Relaxed structures from a DFT study of Co(CH2CCH2)(CO) adsorbed on Co(0001)

They can include metastable forms and reference structures, such as a clean host or a free molecule. Learned potentials proposed many of the starting structures, and made any amorphous part.

A slab (C4Co65H4O, net moment 103.6 μB), relaxed in rev-vdW-DF2 with the first 32 atoms held:
74
Lattice="9.913 0 0 -4.9565 8.5849 0 0 0 22.5" pbc="T T F"
Co 0 1.431 6
Co 2.478 1.431 6
Co 4.957 1.431 6
Co 7.435 1.431 6
Co -1.239 3.577 6
Co 1.239 3.577 6
Co 3.717 3.577 6
Co 6.196 3.577 6
Co -2.478 5.723 6
Co 0 5.723 6
Co 2.478 5.723 6
Co 4.957 5.723 6
Co -3.717 7.87 6
Co -1.239 7.87 6
Co 1.239 7.87 6
Co 3.717 7.87 6
Co 1.239 0.715 8.001
Co 3.717 0.715 8.001
Co 6.196 0.715 8.001
Co 8.674 0.715 8.001
Co 0 2.862 8.001
Co 2.478 2.862 8.001
Co 4.957 2.862 8.001
Co 7.435 2.862 8.001
Co -1.239 5.008 8.001
Co 1.239 5.008 8.001
Co 3.717 5.008 8.001
Co 6.196 5.008 8.001
Co -2.478 7.154 8.001
Co 0 7.154 8.001
Co 2.478 7.154 8.001
Co 4.957 7.154 8.001
Co -0.009 1.429 10.02
Co 2.492 1.424 10.033
Co 4.959 1.425 10.026
Co -1.253 3.557 10.037
Co 1.24 3.566 10.025
Co 3.724 3.569 10.038
Co 6.206 3.562 10.045
Co -2.477 5.716 10.033
Co 0.004 5.712 10.025
Co 2.482 5.725 10.041
Co 4.955 5.715 10.034
Co -3.713 7.848 10.004
Co -1.241 7.871 10.03
Co 1.243 7.865 10.036
Co 3.721 7.874 10.048
Co 7.436 1.434 10.062
Co 1.227 0.671 11.955
Co 6.154 0.673 11.992
Co 0.014 2.916 11.991
Co 2.487 2.881 12.028
Co 4.957 2.873 11.962
Co -1.231 5.017 11.96
Co 1.243 5.013 11.965
Co 3.715 5.01 11.972
Co 6.189 5.011 11.968
Co -2.478 7.14 11.964
Co -0.025 7.139 11.953
Co 4.973 7.136 11.966
Co 2.485 7.158 11.994
Co 3.721 0.707 12.065
Co 8.666 0.709 12.063
Co 7.423 2.901 12.072
C 2.46 1.347 13.285
C 7.379 0.41 13.707
C 8.206 1.627 13.831
H 6.276 0.616 13.897
Co 0.211 1.561 13.854
C 7.563 2.879 14.134
H 2.715 8.097 14.273
O 2.081 1.487 14.475
H -1.736 3.726 14.452
H 6.583 2.835 14.632

A slab (C4Co65H4O, net moment 104.5 μB), relaxed in rev-vdW-DF2 with the first 32 atoms held:
74
Lattice="9.913 0 0 -4.9565 8.5849 0 0 0 22.5" pbc="T T F"
Co 0 1.431 6
Co 2.478 1.431 6
Co 4.957 1.431 6
Co 7.435 1.431 6
Co -1.239 3.577 6
Co 1.239 3.577 6
Co 3.717 3.577 6
Co 6.196 3.577 6
Co -2.478 5.723 6
Co 0 5.723 6
Co 2.478 5.723 6
Co 4.957 5.723 6
Co -3.717 7.87 6
Co -1.239 7.87 6
Co 1.239 7.87 6
Co 3.717 7.87 6
Co 1.239 0.715 8.001
Co 3.717 0.715 8.001
Co 6.196 0.715 8.001
Co 8.674 0.715 8.001
Co 0 2.862 8.001
Co 2.478 2.862 8.001
Co 4.957 2.862 8.001
Co 7.435 2.862 8.001
Co -1.239 5.008 8.001
Co 1.239 5.008 8.001
Co 3.717 5.008 8.001
Co 6.196 5.008 8.001
Co -2.478 7.154 8.001
Co 0 7.154 8.001
Co 2.478 7.154 8.001
Co 4.957 7.154 8.001
Co 2.477 1.432 10.032
Co 4.966 1.433 10.022
Co 7.444 1.43 10.03
Co -1.241 3.578 10.027
Co 1.245 3.58 10.027
Co 3.726 3.591 10.025
Co 6.207 3.569 10.029
Co -2.46 5.737 10.024
Co 0.009 5.723 10.032
Co 2.485 5.735 10.042
Co 4.957 5.728 10.045
Co -3.708 7.871 10.046
Co -1.234 7.869 10.039
Co 1.246 7.868 10.043
Co 3.72 7.869 10.046
Co 0.003 1.425 10.056
Co 1.265 0.736 12.009
Co 3.737 0.728 11.95
Co 6.166 0.714 11.955
Co 8.638 0.735 12.006
Co 4.93 2.841 12.019
Co -0.007 2.868 11.958
Co 2.479 2.868 11.959
Co -1.215 5.008 11.961
Co 1.241 4.999 11.971
Co 3.678 4.986 12.03
Co 6.25 4.993 11.973
Co -0.003 7.146 11.965
Co -2.463 7.16 12.012
Co 2.463 7.16 12.021
Co 4.96 7.164 12.043
Co 7.459 2.847 12.052
C 6.23 3.483 13.3
C 3.675 7.932 13.743
C -3.753 7.923 13.752
Co 5.053 5.319 13.898
H 1.197 0.429 14.028
H 8.641 0.435 14.028
C 4.912 7.201 13.976
H -2.829 7.445 14.133
H 2.744 7.452 14.112
O 5.941 3.668 14.508

A slab (C4Co65H4O, net moment 103.5 μB), relaxed in rev-vdW-DF2 with the first 32 atoms held:
74
Lattice="9.913 0 0 -4.9565 8.5849 0 0 0 22.5" pbc="T T F"
Co 0 1.431 6
Co 2.478 1.431 6
Co 4.957 1.431 6
Co 7.435 1.431 6
Co -1.239 3.577 6
Co 1.239 3.577 6
Co 3.717 3.577 6
Co 6.196 3.577 6
Co -2.478 5.723 6
Co 0 5.723 6
Co 2.478 5.723 6
Co 4.957 5.723 6
Co -3.717 7.87 6
Co -1.239 7.87 6
Co 1.239 7.87 6
Co 3.717 7.87 6
Co 1.239 0.715 8.001
Co 3.717 0.715 8.001
Co 6.196 0.715 8.001
Co 8.674 0.715 8.001
Co 0 2.862 8.001
Co 2.478 2.862 8.001
Co 4.957 2.862 8.001
Co 7.435 2.862 8.001
Co -1.239 5.008 8.001
Co 1.239 5.008 8.001
Co 3.717 5.008 8.001
Co 6.196 5.008 8.001
Co -2.478 7.154 8.001
Co 0 7.154 8.001
Co 2.478 7.154 8.001
Co 4.957 7.154 8.001
Co 2.473 1.426 10.023
Co 4.956 1.444 10.045
Co 7.439 1.432 10.027
Co -1.24 3.57 10.035
Co 1.235 3.57 10.022
Co 3.749 3.59 10.018
Co 6.194 3.57 10.041
Co -2.473 5.723 10.03
Co 0.001 5.719 10.038
Co 2.491 5.71 10.046
Co 4.951 5.719 10.041
Co -3.721 7.868 10.035
Co -1.241 7.868 10.038
Co 1.24 7.866 10.033
Co 3.723 7.87 10.026
Co -0.005 1.425 10.055
Co 2.514 2.884 11.912
Co 3.71 0.691 11.97
Co 6.202 0.71 11.961
Co 8.647 0.698 12.041
Co 7.429 2.863 11.97
Co -1.244 5.003 11.975
Co 1.214 5.013 11.967
Co 6.205 5.011 11.954
Co 4.956 7.144 11.967
Co -2.483 7.151 11.976
Co -0.002 7.151 11.972
Co 2.478 7.159 11.961
Co 1.247 0.703 12.056
Co 4.972 2.838 12.063
Co -0.003 2.877 12.057
Co 3.707 5.025 12.066
C -0.148 1.351 13.353
C 3.35 3.364 13.782
Co 1.647 2.386 13.911
C 4.577 2.622 14.043
C 3.33 4.794 14.05
H 4.474 1.56 14.305
H 2.361 5.241 14.311
O 0.065 1.475 14.584
H 5.354 3.125 14.638
H 4.159 5.21 14.643

A slab (C4Co65H4O, net moment 103.5 μB), relaxed in rev-vdW-DF2 with the first 32 atoms held:
74
Lattice="9.913 0 0 -4.9565 8.5849 0 0 0 22.5" pbc="T T F"
Co 0 1.431 6
Co 2.478 1.431 6
Co 4.957 1.431 6
Co 7.435 1.431 6
Co -1.239 3.577 6
Co 1.239 3.577 6
Co 3.717 3.577 6
Co 6.196 3.577 6
Co -2.478 5.723 6
Co 0 5.723 6
Co 2.478 5.723 6
Co 4.957 5.723 6
Co -3.717 7.87 6
Co -1.239 7.87 6
Co 1.239 7.87 6
Co 3.717 7.87 6
Co 1.239 0.715 8.001
Co 3.717 0.715 8.001
Co 6.196 0.715 8.001
Co 8.674 0.715 8.001
Co 0 2.862 8.001
Co 2.478 2.862 8.001
Co 4.957 2.862 8.001
Co 7.435 2.862 8.001
Co -1.239 5.008 8.001
Co 1.239 5.008 8.001
Co 3.717 5.008 8.001
Co 6.196 5.008 8.001
Co -2.478 7.154 8.001
Co 0 7.154 8.001
Co 2.478 7.154 8.001
Co 4.957 7.154 8.001
Co 0.006 1.424 10.029
Co 2.496 1.429 10.009
Co 4.967 1.423 10.04
Co 7.443 1.417 10.041
Co -1.23 3.581 10.038
Co 1.25 3.574 10.027
Co 3.724 3.569 10.032
Co 6.207 3.57 10.036
Co 0.003 5.713 10.045
Co 2.489 5.73 10.035
Co 4.973 5.692 10.009
Co -3.703 7.867 10.043
Co 1.243 7.866 10.036
Co 3.71 7.873 10.033
Co -2.473 5.726 10.052
Co -1.251 7.856 10.055
Co 4.907 7.076 11.932
Co 3.727 0.722 11.969
Co 6.193 0.719 11.984
Co 1.272 0.789 11.97
Co 7.454 2.821 11.956
Co 0.003 2.876 11.965
Co 2.478 2.867 11.968
Co 4.964 2.859 11.97
Co -1.231 5.012 12.017
Co 1.252 5.015 11.968
Co 3.709 4.98 11.961
Co 6.196 4.981 12.001
Co 0.024 7.17 11.968
Co 8.707 0.73 12.068
Co 2.468 7.145 12.069
Co -2.474 7.184 12.129
C 3.595 7.919 13.387
C -2.529 5.732 13.671
Co -4.289 8.113 13.829
H 6.448 5.139 13.91
C -2.6 7.149 14.001
H -1.647 5.197 14.1
O 3.77 7.962 14.623
H 2.618 0.392 15.13
C -2.663 7.931 15.142
H -2.762 7.463 16.127

A slab (C4Co65H4O, net moment 103.5 μB), relaxed in rev-vdW-DF2 with the first 32 atoms held:
74
Lattice="9.913 0 0 -4.9565 8.5849 0 0 0 22.5" pbc="T T F"
Co 0 1.431 6
Co 2.478 1.431 6
Co 4.957 1.431 6
Co 7.435 1.431 6
Co -1.239 3.577 6
Co 1.239 3.577 6
Co 3.717 3.577 6
Co 6.196 3.577 6
Co -2.478 5.723 6
Co 0 5.723 6
Co 2.478 5.723 6
Co 4.957 5.723 6
Co -3.717 7.87 6
Co -1.239 7.87 6
Co 1.239 7.87 6
Co 3.717 7.87 6
Co 1.239 0.715 8.001
Co 3.717 0.715 8.001
Co 6.196 0.715 8.001
Co 8.674 0.715 8.001
Co 0 2.862 8.001
Co 2.478 2.862 8.001
Co 4.957 2.862 8.001
Co 7.435 2.862 8.001
Co -1.239 5.008 8.001
Co 1.239 5.008 8.001
Co 3.717 5.008 8.001
Co 6.196 5.008 8.001
Co -2.478 7.154 8.001
Co 0 7.154 8.001
Co 2.478 7.154 8.001
Co 4.957 7.154 8.001
Co 0.002 1.44 10.032
Co 2.48 1.439 10.036
Co -1.243 3.576 10.045
Co 3.722 3.57 10.045
Co 6.194 3.573 10.031
Co -2.469 5.719 10.036
Co 2.474 5.709 10.021
Co 4.955 5.724 10.022
Co -3.711 7.875 10.027
Co -1.243 7.878 10.008
Co 1.234 7.872 10.025
Co 3.733 7.9 9.992
Co 4.974 1.415 10.058
Co 7.439 1.415 10.083
Co 1.24 3.593 10.055
Co 0 5.718 10.051
Co 2.579 7.123 11.889
Co -2.5 7.17 11.95
Co 1.236 0.718 11.975
Co 3.705 0.714 11.966
Co 0.012 2.841 11.961
Co 4.939 2.845 11.979
Co 2.469 2.872 11.986
Co 7.397 2.877 11.982
Co -1.271 4.992 12.019
Co 3.724 4.993 11.981
Co 6.173 5.023 11.953
Co 4.975 7.149 11.951
Co -0.079 7.168 11.987
Co 6.206 0.703 12.125
Co 8.708 0.685 12.082
Co 1.251 5.029 12.099
C 0.058 5.773 13.483
C 7.66 0.641 13.711
C 6.844 1.846 13.734
H 7.479 2.798 13.792
Co 1.414 7.077 13.76
O -0.748 5.271 14.263
H 6.043 1.951 14.483
C 2.676 8.253 14.759
H 3.531 7.57 14.857
H 2.238 8.572 15.719

A slab (C4Co65H4O, net moment 104.4 μB), relaxed in rev-vdW-DF2 with the first 32 atoms held:
74
Lattice="9.913 0 0 -4.9565 8.5849 0 0 0 22.5" pbc="T T F"
Co 0 1.431 6
Co 2.478 1.431 6
Co 4.957 1.431 6
Co 7.435 1.431 6
Co -1.239 3.577 6
Co 1.239 3.577 6
Co 3.717 3.577 6
Co 6.196 3.577 6
Co -2.478 5.723 6
Co 0 5.723 6
Co 2.478 5.723 6
Co 4.957 5.723 6
Co -3.717 7.87 6
Co -1.239 7.87 6
Co 1.239 7.87 6
Co 3.717 7.87 6
Co 1.239 0.715 8.001
Co 3.717 0.715 8.001
Co 6.196 0.715 8.001
Co 8.674 0.715 8.001
Co 0 2.862 8.001
Co 2.478 2.862 8.001
Co 4.957 2.862 8.001
Co 7.435 2.862 8.001
Co -1.239 5.008 8.001
Co 1.239 5.008 8.001
Co 3.717 5.008 8.001
Co 6.196 5.008 8.001
Co -2.478 7.154 8.001
Co 0 7.154 8.001
Co 2.478 7.154 8.001
Co 4.957 7.154 8.001
Co 0.013 1.425 10.044
Co 4.946 1.425 10.025
Co 7.463 1.433 10.005
Co -1.232 3.573 10.031
Co 1.25 3.569 10.044
Co 3.723 3.586 10.041
Co 6.199 3.573 10.033
Co -2.473 5.723 10.033
Co 0.013 5.698 10.005
Co 2.477 5.72 10.046
Co -3.722 7.86 10.041
Co -1.239 7.882 10.025
Co 1.255 7.86 10.024
Co 3.72 7.872 10.046
Co 2.507 1.414 10.068
Co 4.953 5.725 10.061
Co 6.206 0.807 11.923
Co -0.074 7.1 11.923
Co 1.262 0.722 11.973
Co 8.679 0.732 12.008
Co 2.484 2.839 11.973
Co 0.002 2.861 11.967
Co 4.956 2.876 11.973
Co 7.44 2.881 11.964
Co -1.254 4.994 11.964
Co 1.227 4.996 12.008
Co 3.704 4.994 12.014
Co 6.192 5.01 11.974
Co -2.491 7.147 11.973
Co 2.481 7.153 12.045
Co 4.962 7.173 12.014
Co 3.734 0.706 12.21
Co 0.587 8.246 13.719
C 2.32 5.83 13.787
C 3.545 7.953 13.787
C 3.801 0.67 14.011
C 2.266 7.276 13.966
H 8.558 0.431 14.103
H 1.427 5.251 14.103
H 3.256 5.32 14.12
H 4.456 7.397 14.12
O 3.428 0.887 15.111
